Relaxed point defects in Ba2HoInSe5 (Cmc21)

Each is one defect in a periodic cell, named by the atoms that it adds and removes. Nearby atoms may have rearranged, and its site needn't be the most stable one. Unless it was free, the lattice is the bulk crystal's, which may come from another functional.

One Se vacancy (Ba12Ho6In6Se29, charge +2), loosely relaxed in r2SCAN+rVV10:
53
Lattice="-6.3834 -9.3845 0 6.3834 -9.3845 0 0 0 13.3181" pbc="T T T"
Se -2.138 -3.925 0.335
Se 2.154 -3.921 0.332
Se -2.119 -10.438 1.683
Se 2.139 -10.442 1.681
Se 0.01 -0.985 1.671
Ho 0.012 -4.007 2.146
Ho -2.405 -13.319 2.392
Ho 2.418 -13.325 2.39
Se -0.002 -6.733 2.4
Se -4.273 -6.631 2.36
Se 4.277 -6.628 2.355
In -4.273 -10.318 3.205
In 0.009 -10.307 3.203
In 4.29 -10.319 3.206
Se 0.008 -12.935 3.876
Se -2.004 -3.514 4.207
Se 2.02 -3.512 4.211
Ba 0.002 -16.235 4.892
Ba -2.109 -6.92 4.934
Ba 2.115 -6.916 4.932
Se -4.253 -9.277 5.487
Se 0.007 -9.334 5.521
Se 4.262 -9.277 5.488
Ba -2.133 -11.572 6.666
Ba 2.146 -11.573 6.668
Ba 0.006 -2.152 6.698
Se -2.132 -14.832 6.994
Se 2.139 -14.833 6.994
Se 0.004 -5.451 7.012
Se 0.005 -17.782 8.371
Se -2.134 -8.429 8.407
Se 2.14 -8.43 8.41
Ho 0.002 -14.789 8.824
Ho -2.118 -5.435 8.843
Ho 2.122 -5.434 8.843
Se -4.248 -12.082 9.069
Se 0.009 -12.055 9.068
Se 4.269 -12.082 9.07
In -4.271 -8.374 9.899
In 0.002 -8.449 9.921
In 4.28 -8.374 9.899
Se 0.003 -5.896 10.821
Se -2.083 -15.211 10.853
Se 2.089 -15.209 10.853
Ba -2.176 -11.849 11.474
Ba 2.192 -11.846 11.473
Ba 0.008 -2.504 11.542
Se -4.252 -9.489 12.165
Se 0.005 -9.549 12.21
Se 4.262 -9.487 12.166
Ba 0.005 -16.697 13.293
Ba -2.119 -7.205 13.282
Ba 2.124 -7.202 13.284

One Se vacancy (Ba12Ho6In6Se29, charge -2), loosely relaxed in r2SCAN+rVV10:
53
Lattice="-6.3834 -9.3845 0 6.3834 -9.3845 0 0 0 13.3181" pbc="T T T"
Ba 0.046 -16.539 0.049
Ba 2.161 -7.065 0.033
Ba -2.073 -7.156 0.079
Se 0.107 -13.252 0.394
Se -2.157 -3.858 0.398
Se 2.183 -3.875 0.394
Se 0.187 -0.929 1.717
Se -1.975 -10.315 1.803
Ho -2.036 -13.211 2.271
Ho -0.024 -3.805 2.278
Ho 2.155 -13.316 2.36
Se 0.064 -6.583 2.432
Se 4.287 -6.604 2.422
Se -4.227 -6.648 2.455
In 3.899 -9.807 2.596
In 0.536 -10.352 3.135
In -4.13 -10.314 3.217
Se -2.118 -3.499 4.175
Se 2.17 -3.482 4.202
Se -0.008 -13.018 4.283
Ba -0.007 -16.318 4.942
Ba -2.059 -6.856 4.921
Ba 2.145 -6.916 4.97
Se 4.255 -9.317 5.318
Se -4.196 -9.253 5.534
Se -0.015 -9.279 5.569
Ba -2.073 -11.538 6.62
Ba 2.178 -11.511 6.557
Ba -0.011 -2.098 6.565
Se 2.168 -14.83 7.049
Se 0.049 -5.377 7.046
Se -2.104 -14.821 7.057
Se 0.041 -17.761 8.426
Se -2.053 -8.368 8.403
Se 2.174 -8.369 8.419
Ho 0.032 -14.762 8.872
Ho -2.089 -5.345 8.861
Ho 2.172 -5.343 8.889
Se -4.219 -12.006 9.12
Se 0.038 -12.035 9.101
Se 4.308 -11.996 9.097
In -4.187 -8.359 9.9
In 0.062 -8.382 9.932
In 4.29 -8.428 9.963
Se 2.17 -15.193 10.846
Se 0.025 -5.814 10.843
Se -2.078 -15.21 10.859
Ba 2.17 -11.866 11.565
Ba -2.083 -11.827 11.662
Ba 0.043 -2.423 11.679
Se -4.206 -9.402 12.194
Se 0.081 -9.429 12.24
Se 4.224 -9.428 12.309

One Se vacancy (Ba12Ho6In6Se29, charge -1, atomic moments summing to 0.7 μB), loosely relaxed in r2SCAN+rVV10:
53
Lattice="-6.3834 -9.3845 0 6.3834 -9.3845 0 0 0 13.3181" pbc="T T T"
Ba 0.036 -16.535 0.046
Ba -2.074 -7.147 0.046
Ba 2.165 -7.042 0.009
Se 0.11 -13.235 0.378
Se -2.141 -3.845 0.395
Se 2.18 -3.843 0.385
Se -2.044 -10.293 1.783
Se 0.021 -0.902 1.779
Ho 0.018 -3.837 2.248
Ho 2.168 -13.364 2.306
Ho -2.035 -13.223 2.252
Se -4.213 -6.678 2.446
Se 0.059 -6.593 2.422
Se 4.273 -6.603 2.414
In 3.902 -10.255 3.013
In 0.449 -10.248 3.041
In -4.205 -10.295 3.218
Se 0.066 -12.89 4.214
Se -2.094 -3.505 4.194
Se 2.176 -3.468 4.185
Ba 0.006 -16.272 4.919
Ba -2.053 -6.882 4.924
Ba 2.169 -6.887 4.945
Se 0.045 -9.288 5.483
Se 4.291 -9.294 5.456
Se -4.208 -9.241 5.533
Ba -2.065 -11.516 6.612
Ba 2.176 -11.523 6.625
Ba 0.027 -2.122 6.612
Se -2.091 -14.795 7.03
Se 2.173 -14.828 7.028
Se 0.051 -5.4 7.03
Se 0.021 -17.765 8.431
Se -2.062 -8.377 8.433
Se 2.173 -8.369 8.421
Ho 0.043 -14.752 8.855
Ho -2.086 -5.36 8.856
Ho 2.172 -5.335 8.868
Se -4.202 -12.001 9.107
Se 0.037 -12.027 9.094
Se 4.317 -12.018 9.094
In -4.211 -8.363 9.913
In 0.067 -8.371 9.953
In 4.28 -8.373 9.957
Se -2.074 -15.187 10.843
Se 2.17 -15.196 10.835
Se 0.035 -5.806 10.838
Ba 2.18 -11.859 11.543
Ba -2.079 -11.804 11.639
Ba 0.044 -2.421 11.64
Se -4.212 -9.405 12.207
Se 0.097 -9.425 12.258
Se 4.242 -9.423 12.264

One Ba vacancy (Ba11Ho6In6Se30, charge -2), relaxed in r2SCAN+rVV10:
53
Lattice="-6.3834 -9.3845 0 6.3834 -9.3845 0 0 0 13.3181" pbc="T T T"
Ba -2.289 -7.199 0.013
Ba 2.292 -7.2 0.014
Se 0.004 -13.271 0.345
Se -2.13 -3.931 0.335
Se 2.139 -3.932 0.332
Se -2.14 -10.338 1.743
Se 2.154 -10.337 1.742
Se 0.008 -0.983 1.706
Ho -2.087 -13.398 2.161
Ho 2.098 -13.397 2.161
Ho 0.007 -3.967 2.17
Se -0.003 -6.707 2.369
Se -4.262 -6.685 2.482
Se 4.254 -6.684 2.486
In 0.006 -10.367 3.216
In -4.283 -10.34 3.231
In 4.295 -10.337 3.229
Se -2.123 -3.514 4.137
Se 2.134 -3.514 4.139
Se 0.004 -12.898 4.161
Ba 0 -16.284 4.869
Ba -2.128 -6.891 4.879
Ba 2.127 -6.893 4.882
Se -4.251 -9.301 5.537
Se 0.002 -9.302 5.511
Se 4.26 -9.301 5.537
Ba -2.125 -11.593 6.625
Ba 2.135 -11.592 6.625
Ba 0.005 -2.204 6.623
Se -2.117 -14.847 6.963
Se 2.121 -14.847 6.965
Se 0.002 -5.461 6.97
Se 0.004 -17.819 8.406
Se -2.137 -8.44 8.394
Se 2.14 -8.439 8.397
Ho 0.001 -14.83 8.847
Ho -2.138 -5.429 8.823
Ho 2.143 -5.428 8.821
Se -4.25 -12.089 9.029
Se 0.008 -12.091 9.04
Se 4.266 -12.09 9.029
In 0.001 -8.381 9.903
In -4.271 -8.384 9.96
In 4.278 -8.379 9.96
Se -2.161 -15.214 10.755
Se 2.161 -15.216 10.753
Se 0.002 -5.843 10.782
Ba -2.109 -11.881 11.564
Ba 2.12 -11.881 11.564
Ba 0.005 -2.478 11.553
Se -4.255 -9.531 12.175
Se 4.258 -9.53 12.172
Se 0.002 -9.437 12.188

One Ba vacancy (Ba11Ho6In6Se30, charge -1, atomic moments summing to 0.6 μB), relaxed in r2SCAN+rVV10:
53
Lattice="-6.3834 -9.3845 0 6.3834 -9.3845 0 0 0 13.3181" pbc="T T T"
Se -2.135 -3.936 0.34
Se 2.142 -3.933 0.34
Se 0.001 -13.294 0.373
Se -2.122 -10.352 1.727
Se 2.131 -10.356 1.722
Se 0.006 -0.997 1.683
Ho -2.149 -13.375 2.225
Ho 2.162 -13.388 2.225
Ho 0.005 -3.975 2.167
Se 0.004 -6.72 2.356
Se 4.289 -6.67 2.446
Se -4.288 -6.676 2.454
In -4.287 -10.356 3.214
In 4.293 -10.364 3.211
In 0.005 -10.344 3.241
Se 0.006 -12.887 4.163
Se -2.101 -3.523 4.165
Se 2.109 -3.519 4.165
Ba 0.002 -16.281 4.892
Ba -2.127 -6.886 4.871
Ba 2.128 -6.885 4.872
Se -4.246 -9.294 5.506
Se 0.004 -9.28 5.528
Se 4.25 -9.294 5.499
Ba -2.129 -11.576 6.64
Ba 2.137 -11.576 6.642
Ba 0.004 -2.179 6.641
Se -2.123 -14.842 6.959
Se 2.13 -14.841 6.961
Se 0.002 -5.459 6.962
Se 0.003 -17.815 8.398
Se -2.147 -8.443 8.409
Se 2.152 -8.444 8.407
Ho 0.001 -14.824 8.837
Ho -2.132 -5.43 8.824
Ho 2.137 -5.431 8.823
Se -4.26 -12.091 9.033
Se 0.007 -12.083 9.046
Se 4.276 -12.09 9.033
In 0.002 -8.417 9.897
In -4.288 -8.381 9.968
In 4.29 -8.383 9.966
Se -2.148 -15.205 10.747
Se 2.151 -15.204 10.75
Se 0.001 -5.87 10.782
Ba -2.141 -11.88 11.531
Ba 2.152 -11.875 11.533
Ba 0.005 -2.481 11.551
Se -4.263 -9.526 12.186
Se 0.002 -9.462 12.201
Se 4.271 -9.524 12.186
Ba -2.282 -7.204 13.309
Ba 2.283 -7.202 13.302

One Ho vacancy (Ba12Ho5In6Se30, charge -3), relaxed in r2SCAN+rVV10:
53
Lattice="-6.3834 -9.3845 0 6.3834 -9.3845 0 0 0 13.3181" pbc="T T T"
Se 0.003 -13.298 0.368
Se -2.127 -3.897 0.364
Se 2.135 -3.896 0.361
Se -2.121 -10.343 1.715
Se 2.134 -10.344 1.714
Se 0.006 -0.943 1.67
Ho -2.129 -13.381 2.197
Ho 2.138 -13.383 2.198
Ho 0.006 -3.968 2.176
Se -4.289 -6.706 2.436
Se -0.005 -6.683 2.397
Se 4.282 -6.705 2.432
In -4.272 -10.326 3.206
In 0.005 -10.34 3.227
In 4.282 -10.325 3.206
Se 0.004 -12.895 4.143
Se -2.107 -3.494 4.121
Se 2.115 -3.495 4.121
Ba 2.128 -6.882 4.948
Ba -2.131 -6.886 4.952
Ba 0 -16.159 5.252
Se -4.255 -9.314 5.505
Se 0.004 -9.32 5.526
Se 4.264 -9.31 5.504
Ba -2.142 -11.652 6.68
Ba 2.155 -11.647 6.681
Ba 0.004 -2.211 6.696
Se -2.292 -14.824 6.984
Se 2.291 -14.824 6.988
Se 0.002 -5.445 6.983
Se 0.003 -17.973 8.35
Se -2.162 -8.392 8.372
Se 2.172 -8.396 8.373
Ho -2.095 -5.456 8.889
Ho 2.1 -5.458 8.89
Se -4.243 -12.088 9.08
Se 4.259 -12.085 9.081
Se 0.006 -11.737 9.071
In 0.004 -9.124 9.661
In -4.33 -8.203 9.861
In 4.337 -8.205 9.864
Se 0.001 -5.873 10.814
Se -2.251 -15.216 10.934
Se 2.255 -15.217 10.935
Ba -2.124 -11.913 11.538
Ba 2.135 -11.911 11.54
Ba 0.007 -2.516 11.515
Se -4.253 -9.473 12.099
Se 4.256 -9.473 12.103
Se 0 -9.477 12.198
Ba 0.001 -16.55 13.236
Ba -2.118 -7.176 13.214
Ba 2.116 -7.175 13.214

One Ho vacancy (Ba12Ho5In6Se30, charge -2, atomic moments summing to 0.6 μB), relaxed in r2SCAN+rVV10:
53
Lattice="-6.3834 -9.3845 0 6.3834 -9.3845 0 0 0 13.3181" pbc="T T T"
Se 0.003 -13.299 0.366
Se -2.128 -3.897 0.369
Se 2.132 -3.894 0.371
Se 2.134 -10.35 1.717
Se -2.122 -10.347 1.722
Se 0.003 -0.967 1.687
Ho -2.125 -13.378 2.199
Ho 2.133 -13.38 2.197
Ho 0.005 -3.975 2.185
Se -4.287 -6.707 2.43
Se -0.005 -6.694 2.389
Se 4.283 -6.706 2.429
In -4.268 -10.338 3.214
In 0.007 -10.35 3.228
In 4.273 -10.342 3.214
Se -2.128 -3.521 4.148
Se 2.121 -3.513 4.136
Se 0.006 -12.904 4.157
Ba -2.121 -6.917 4.919
Ba 2.124 -6.9 4.923
Ba -0.009 -16.183 5.167
Se -4.263 -9.309 5.508
Se 0 -9.318 5.524
Se 4.266 -9.309 5.503
Ba -2.144 -11.627 6.675
Ba 2.144 -11.594 6.679
Ba 0.005 -2.206 6.685
Se -2.282 -14.837 6.99
Se 2.295 -14.822 6.998
Se 0.001 -5.449 6.976
Se 0.01 -17.939 8.34
Se -2.167 -8.38 8.368
Se 2.18 -8.39 8.371
Ho -2.049 -5.457 8.929
Ho 2.084 -5.457 8.914
Se -4.248 -12.084 9.074
Se 4.255 -12.086 9.071
Se 0.005 -11.727 9.065
In 0.005 -9.121 9.653
In -4.324 -8.231 9.875
In 4.339 -8.206 9.872
Se 0.012 -5.861 10.831
Se -2.247 -15.207 10.91
Se 2.241 -15.208 10.872
Ba 0.006 -2.51 11.528
Ba -2.125 -11.905 11.55
Ba 2.134 -11.899 11.554
Se -4.257 -9.467 12.122
Se 4.261 -9.467 12.108
Se -0.003 -9.452 12.189
Ba -0.004 -16.549 13.246
Ba -2.125 -7.166 13.214
Ba 2.125 -7.173 13.222

One In vacancy (Ba12Ho6In5Se30, charge -3), relaxed in r2SCAN+rVV10:
53
Lattice="-6.3834 -9.3845 0 6.3834 -9.3845 0 0 0 13.3181" pbc="T T T"
Ba -0.002 -16.544 0.037
Ba -2.128 -7.261 0.079
Ba 2.124 -7.264 0.08
Se 0.002 -13.312 0.318
Se -2.127 -3.978 0.334
Se 2.126 -3.981 0.334
Se 0.004 -0.954 1.688
Se -2.081 -10.357 1.8
Se 2.086 -10.349 1.814
Ho 0.001 -3.954 2.168
Ho -2.039 -13.197 2.272
Ho 2.042 -13.192 2.273
Se -0.005 -6.657 2.418
Se -4.252 -6.632 2.41
Se 4.245 -6.636 2.409
In -4.206 -10.364 3.142
In 4.216 -10.36 3.145
Se -2.096 -3.532 4.147
Se 2.102 -3.535 4.146
Se 0.001 -13.01 4.204
Ba -0.001 -16.227 4.863
Ba -2.076 -7.045 4.89
Ba 2.073 -7.045 4.891
Se -4.316 -9.317 5.467
Se 4.319 -9.316 5.471
Se 0.002 -9.297 5.696
Ba -2.065 -11.541 6.511
Ba 2.069 -11.542 6.51
Ba 0.002 -2.201 6.622
Se -2.148 -14.857 7.009
Se 2.147 -14.859 7.009
Se 0.001 -5.438 6.996
Se -2.157 -8.447 8.338
Se 2.155 -8.446 8.34
Se -0.001 -17.781 8.375
Ho -0.001 -14.776 8.836
Ho -2.126 -5.414 8.832
Ho 2.125 -5.415 8.833
Se -4.231 -12.076 9.065
Se 0.006 -12.068 9.09
Se 4.244 -12.077 9.066
In -0.002 -8.47 9.802
In -4.255 -8.377 9.883
In 4.253 -8.378 9.884
Se -2.122 -15.225 10.818
Se 2.122 -15.224 10.818
Se -0.001 -5.925 10.782
Ba -2.146 -11.862 11.644
Ba 2.149 -11.863 11.642
Ba 0.002 -2.53 11.581
Se -0.003 -9.477 12.124
Se -4.296 -9.46 12.159
Se 4.289 -9.462 12.16

One In vacancy (Ba12Ho6In5Se30, charge -2, atomic moments summing to 0.6 μB), relaxed in r2SCAN+rVV10:
53
Lattice="-6.3834 -9.3845 0 6.3834 -9.3845 0 0 0 13.3181" pbc="T T T"
Ba -0.002 -16.543 0.035
Ba -2.136 -7.263 0.096
Ba 2.133 -7.262 0.092
Se 0.001 -13.307 0.323
Se -2.133 -3.981 0.344
Se 2.136 -3.98 0.346
Se 0.005 -0.953 1.688
Se -2.076 -10.321 1.826
Se 2.083 -10.319 1.831
Ho 0.002 -3.949 2.17
Ho -2.05 -13.166 2.264
Ho 2.055 -13.165 2.263
Se -0.004 -6.662 2.438
Se -4.277 -6.603 2.412
Se 4.269 -6.604 2.411
In -4.213 -10.343 3.148
In 4.221 -10.342 3.15
Se 0.003 -12.912 4.235
Se -2.094 -3.523 4.15
Se 2.099 -3.524 4.15
Ba -2.14 -6.962 4.844
Ba 2.138 -6.962 4.843
Ba -0.001 -16.216 4.868
Se -4.294 -9.309 5.477
Se 4.299 -9.308 5.479
Se 0.004 -9.364 5.553
Ba 2.136 -11.62 6.549
Ba -2.129 -11.617 6.554
Ba 0.002 -2.212 6.597
Se -2.151 -14.877 7.013
Se 2.149 -14.88 7.015
Se -0.002 -5.504 6.976
Se -0.002 -17.795 8.33
Se 2.116 -8.445 8.348
Se -2.125 -8.443 8.352
Ho -0.003 -14.786 8.835
Ho -2.121 -5.42 8.841
Ho 2.117 -5.421 8.839
Se -4.255 -12.085 9.066
Se 0.008 -12.069 9.07
Se 4.267 -12.083 9.067
In -4.272 -8.413 9.863
In -0.003 -8.446 9.878
In 4.266 -8.415 9.859
Se -2.134 -15.261 10.799
Se 2.127 -15.26 10.8
Se -0.001 -5.902 10.803
Ba -2.142 -11.874 11.637
Ba 2.149 -11.874 11.639
Ba 0.003 -2.534 11.604
Se -4.285 -9.47 12.145
Se 4.281 -9.47 12.143
Se -0.002 -9.489 12.17

One interstitial Se atom (Ba12Ho6In6Se31, charge -2), loosely relaxed in r2SCAN+rVV10:
55
Lattice="-6.3834 -9.3845 0 6.3834 -9.3845 0 0 0 13.3181" pbc="T T T"
Ba 0.013 -16.594 0.009
Ba 2.109 -7.216 0.009
Se -2.13 -3.942 0.242
Se 0.009 -13.332 0.308
Se 2.117 -3.952 0.297
Se -2.112 -10.107 1.368
Se 2.082 -10.356 1.745
Se 0.055 -0.976 1.738
Ho -2.136 -13.399 2.05
Ho 2.187 -13.399 2.153
Ho -0.052 -4.024 2.15
Se -4.224 -6.761 2.336
Se -0.043 -6.768 2.332
Se 4.252 -6.719 2.388
In -0.164 -10.467 3.232
In -4.09 -10.424 3.209
In 4.259 -10.391 3.191
Se -2.125 -3.521 4.108
Se -2.152 -11.896 4.201
Se 0.612 -13.174 4.266
Se 1.511 -3.819 4.266
Ba 0.013 -16.234 4.872
Ba -2.125 -6.888 4.884
Ba 2.107 -6.863 4.867
Se 4.263 -9.287 5.477
Se -4.333 -9.24 5.502
Se 0.083 -9.249 5.507
Ba 2.156 -11.589 6.602
Ba -0.013 -2.211 6.597
Se -2.127 -14.697 7.017
Se 2.166 -14.88 7.102
Ba -2.119 -11.265 7.117
Se -0.036 -5.499 7.107
Se -0.037 -17.77 8.342
Se 2.167 -8.385 8.337
Se -2.128 -8.281 8.438
Ho -0.014 -14.772 8.84
Ho 2.145 -5.388 8.841
Ho -2.128 -5.339 8.917
Se 4.266 -12.006 9.106
Se -4.341 -12.063 9.18
Se 0.102 -12.063 9.179
In 4.256 -8.393 9.891
In -4.316 -8.334 9.87
In 0.064 -8.334 9.864
Se -2.126 -15.236 10.821
Se 0.039 -5.833 10.849
Se 2.089 -15.216 10.851
Ba -2.124 -11.829 11.628
Ba 2.149 -11.844 11.632
Ba -0.016 -2.46 11.632
Se -4.288 -9.449 12.116
Se 0.028 -9.449 12.109
Se 4.254 -9.445 12.183
Ba -2.13 -7.175 13.229

One interstitial Se atom (Ba12Ho6In6Se31, charge -1, atomic moments summing to 0.7 μB), relaxed in r2SCAN+rVV10:
55
Lattice="-6.3834 -9.3845 0 6.3834 -9.3845 0 0 0 13.3181" pbc="T T T"
Se -2.124 -3.957 0.192
Se 0.064 -13.326 0.259
Se 2.077 -3.941 0.27
Se -2.12 -10.273 1.535
Se 2.088 -10.33 1.73
Se 0.051 -0.951 1.724
Ho -2.114 -13.4 1.881
Ho 2.236 -13.362 2.087
Ho -0.1 -3.979 2.09
Se 4.254 -6.696 2.35
Se -4.225 -6.707 2.352
Se -0.038 -6.708 2.355
In 4.261 -10.357 3.181
In -4.13 -10.603 3.28
In -0.123 -10.602 3.285
Se -2.126 -3.5 4.098
Se 0.687 -13.039 4.285
Se -2.148 -12.414 4.314
Se 1.424 -3.661 4.304
Ba 0.013 -16.213 4.854
Ba -2.132 -6.871 4.875
Ba 2.108 -6.832 4.853
Se -4.276 -9.275 5.46
Se 0.024 -9.278 5.465
Se 4.258 -9.234 5.461
Ba 2.179 -11.505 6.683
Ba -0.043 -2.111 6.692
Se -2.128 -14.752 7.058
Se 2.158 -14.843 7.068
Ba -2.124 -11.268 7.087
Se -0.032 -5.454 7.065
Se -0.012 -17.763 8.362
Se 2.14 -8.381 8.359
Se -2.129 -8.286 8.428
Ho -0.005 -14.768 8.849
Ho 2.128 -5.384 8.847
Ho -2.128 -5.346 8.894
Se 4.263 -12.011 9.124
Se -4.332 -12.052 9.17
Se 0.092 -12.051 9.166
In 4.254 -8.366 9.887
In -4.291 -8.332 9.897
In 0.034 -8.333 9.893
Se -2.129 -15.222 10.83
Se 2.108 -15.217 10.845
Se 0.019 -5.831 10.844
Ba -2.123 -11.83 11.572
Ba 2.155 -11.804 11.6
Ba -0.015 -2.422 11.603
Se -4.256 -9.459 12.146
Se 0.001 -9.457 12.142
Se 4.256 -9.424 12.177
Ba 0.031 -16.6 13.313
Ba -2.128 -7.212 13.281
Ba 2.097 -7.213 13.315

One interstitial Ba atom (Ba13Ho6In6Se30, charge +2), loosely relaxed in r2SCAN+rVV10:
55
Lattice="-6.3834 -9.3845 0 6.3834 -9.3845 0 0 0 13.3181" pbc="T T T"
Se -0.032 -13.132 0.356
Se -2.087 -3.74 0.354
Se 2.136 -3.654 0.41
Ba -4.213 -9.774 0.72
Se 2.136 -10.34 1.774
Ho 2.135 -13.402 2.139
Se -4.251 -6.787 2.155
Ho -2.07 -13.329 2.261
Se -0.023 -6.653 2.296
Se 4.27 -6.654 2.306
Ho -0.045 -3.944 2.256
Se -0.095 -0.912 2.444
Se -2.008 -10.317 2.5
In 3.981 -10.534 3.543
In 0.309 -10.537 3.561
In -4.268 -10.615 3.903
Se 0.117 -13.097 4.213
Se -2.223 -3.704 4.21
Se 2.128 -3.743 4.262
Ba -0.028 -16.466 4.785
Ba -2.097 -7.087 4.785
Ba 2.124 -6.992 4.795
Se 0.119 -9.341 5.737
Se 4.146 -9.341 5.722
Se -4.258 -9.265 5.954
Ba -2.057 -11.659 6.679
Ba 2.135 -11.735 6.735
Ba -0.069 -2.274 6.697
Se -2.139 -14.907 6.86
Se 0.01 -5.523 6.864
Se 2.131 -15.076 6.999
Se -0.23 -17.794 8.242
Se -1.9 -8.407 8.247
Se 2.127 -8.587 8.553
Ho -0.098 -14.839 8.735
Ho -2.03 -5.455 8.737
Ho 2.13 -5.542 8.686
Se -4.25 -12.232 8.931
Se 0.024 -12.125 9.05
Se 4.238 -12.128 9.062
In -4.257 -8.005 9.189
In -0.009 -8.455 10.016
In 4.262 -8.453 10.013
Se -2.185 -15.219 10.741
Se 2.124 -15.133 10.684
Se 0.06 -5.835 10.738
Ba -2.125 -11.944 11.336
Se -4.28 -9.386 11.274
Ba 0 -2.56 11.348
Ba 2.125 -11.774 11.534
Se -0.151 -9.474 12.331
Se 4.383 -9.475 12.326
Ba -0.076 -16.264 13.022
Ba -2.056 -6.858 13.01
Ba 2.124 -7.139 13.272

One interstitial Ba atom (Ba13Ho6In6Se30, charge +1, atomic moments summing to 0.6 μB), loosely relaxed in r2SCAN+rVV10:
55
Lattice="-6.3834 -9.3845 0 6.3834 -9.3845 0 0 0 13.3181" pbc="T T T"
Se -0.041 -13.184 0.34
Se -2.091 -3.792 0.331
Se 2.143 -3.674 0.402
Ba -4.173 -9.844 0.777
Se 2.133 -10.358 1.698
Ho 2.132 -13.414 2.126
Se -4.247 -6.797 2.16
Ho -2.066 -13.277 2.297
Se -0.025 -6.619 2.31
Se 4.274 -6.616 2.326
Ho -0.051 -3.894 2.273
Se -0.224 -0.901 2.341
Se -1.904 -10.31 2.53
In 0.378 -10.53 3.531
In 3.938 -10.521 3.485
In -4.309 -10.451 3.881
Se 0.148 -13.108 4.216
Se -2.241 -3.705 4.203
Se 2.109 -3.662 4.26
Ba -0.015 -16.489 4.788
Ba -2.101 -7.122 4.787
Ba 2.128 -6.934 4.798
Se 0.161 -9.343 5.723
Se 4.133 -9.347 5.684
Se -4.256 -9.259 6.085
Ba -2.059 -11.653 6.632
Ba 2.145 -11.736 6.729
Ba -0.067 -2.273 6.672
Se -2.129 -14.9 6.873
Se -0.001 -5.522 6.879
Se 2.133 -15.064 6.991
Se -0.29 -17.808 8.255
Se -1.853 -8.431 8.261
Se 2.126 -8.561 8.536
Ho -0.082 -14.855 8.75
Ho 2.13 -5.525 8.698
Ho -2.048 -5.475 8.754
Se -4.249 -12.211 8.939
Se 0.018 -12.135 9.042
Se 4.247 -12.142 9.064
In -4.264 -8.109 9.111
In 0.022 -8.45 10.028
In 4.227 -8.444 10.027
Se 2.122 -15.187 10.663
Se -2.185 -15.209 10.758
Se 0.064 -5.827 10.755
Ba -2.121 -11.931 11.338
Se -4.286 -9.345 11.312
Ba -0.003 -2.54 11.363
Ba 2.121 -11.823 11.536
Se -0.119 -9.482 12.333
Se 4.341 -9.482 12.325
Ba -0.07 -16.32 13.046
Ba -2.067 -6.901 13.022
Ba 2.126 -7.124 13.308

One interstitial Ho atom (Ba12Ho7In6Se30, charge +3), loosely relaxed in r2SCAN+rVV10:
55
Lattice="-6.3834 -9.3845 0 6.3834 -9.3845 0 0 0 13.3181" pbc="T T T"
Se -0.034 -13.217 0.329
Se 2.131 -3.85 0.288
Se -2.088 -3.831 0.329
Ho -4.25 -10.636 0.711
Se 2.132 -10.347 1.675
Ho 2.133 -13.406 2.118
Se -2.111 -10.074 2.112
Se -0.005 -0.685 2.108
Ho -2.01 -13.392 2.25
Se -4.258 -6.749 2.323
Ho -0.11 -4 2.25
Se 0.02 -6.66 2.363
Se 4.227 -6.665 2.368
In 0.215 -10.417 3.384
In 4.051 -10.413 3.38
In -4.255 -10.273 3.769
Se 0.055 -12.951 4.146
Se -2.174 -3.562 4.148
Se 2.134 -3.485 4.095
Ba -0.016 -16.32 4.866
Ba -2.115 -6.933 4.867
Ba 2.125 -6.893 4.89
Se 0.03 -9.298 5.597
Se 4.227 -9.296 5.595
Se -4.254 -9.187 5.94
Ba -2.092 -11.638 6.669
Ba 2.132 -11.65 6.661
Ba -0.032 -2.251 6.67
Se -2.136 -14.879 6.947
Se 0.006 -5.493 6.945
Se 2.129 -14.944 6.998
Se -0.128 -17.869 8.348
Se -2 -8.481 8.348
Se 2.128 -8.515 8.47
Ho -0.041 -14.858 8.781
Ho -2.089 -5.472 8.783
Ho 2.125 -5.497 8.784
Se -4.251 -12.152 8.996
Se 0.063 -12.138 9.001
Se 4.204 -12.136 9.004
In -4.256 -8.199 9.521
In 0.022 -8.444 9.987
In 4.231 -8.447 9.987
Se -2.147 -15.262 10.798
Se 2.126 -15.249 10.775
Se 0.018 -5.876 10.799
Ba -2.024 -11.978 11.281
Ba -0.097 -2.59 11.284
Ba 2.131 -11.847 11.517
Se -4.257 -9.426 11.8
Se -0.08 -9.531 12.265
Se 4.334 -9.53 12.265
Ba -0.036 -16.455 13.212
Ba -2.093 -7.067 13.211
Ba 2.127 -7.242 13.265

One interstitial Ho atom (Ba12Ho7In6Se30, charge +2, atomic moments summing to 0.7 μB), loosely relaxed in r2SCAN+rVV10:
55
Lattice="-6.3834 -9.3845 0 6.3834 -9.3845 0 0 0 13.3181" pbc="T T T"
Se 0.003 -13.323 0.312
Se -2.133 -3.948 0.304
Se 2.131 -3.897 0.276
Ho -4.251 -10.699 0.914
Se 2.133 -10.393 1.674
Se -1.838 -10.229 1.85
Se -0.298 -0.863 1.805
Ho 2.132 -13.442 2.127
Ho -2.001 -13.368 2.247
Ho -0.123 -3.983 2.24
Se -4.261 -6.821 2.371
Se 0.007 -6.667 2.392
Se 4.245 -6.666 2.396
In 0.221 -10.423 3.372
In 4.053 -10.424 3.364
In -4.265 -9.968 3.661
Se 2.128 -3.345 4.008
Se 0.069 -12.966 4.16
Se -2.188 -3.583 4.16
Ba -0.02 -16.289 4.924
Ba -2.105 -6.908 4.921
Ba 2.127 -6.835 4.888
Se 0.038 -9.288 5.582
Se 4.233 -9.288 5.572
Se -4.248 -9.176 5.982
Ba -2.11 -11.616 6.637
Ba -0.012 -2.229 6.644
Ba 2.136 -11.622 6.67
Se 2.13 -14.892 7.02
Se -2.137 -14.846 6.971
Se 0.008 -5.462 6.972
Se -0.103 -17.846 8.359
Se -2.026 -8.462 8.36
Se 2.125 -8.443 8.384
Ho -0.031 -14.833 8.812
Ho -2.098 -5.449 8.814
Ho 2.127 -5.45 8.816
Se -4.25 -12.103 9.025
Se 0.043 -12.109 9.015
Se 4.226 -12.11 9.018
In -4.257 -8.278 9.623
In 0.048 -8.419 9.934
In 4.205 -8.419 9.929
Se -2.146 -15.252 10.811
Se 2.127 -15.287 10.794
Se 0.019 -5.867 10.813
Ba -2.023 -11.959 11.357
Ba -0.098 -2.572 11.361
Ba 2.131 -11.887 11.53
Se -4.256 -9.473 11.928
Se -0.013 -9.518 12.192
Se 4.266 -9.515 12.188
Ba -0.05 -16.542 13.245
Ba -2.081 -7.161 13.249
Ba 2.127 -7.24 13.3
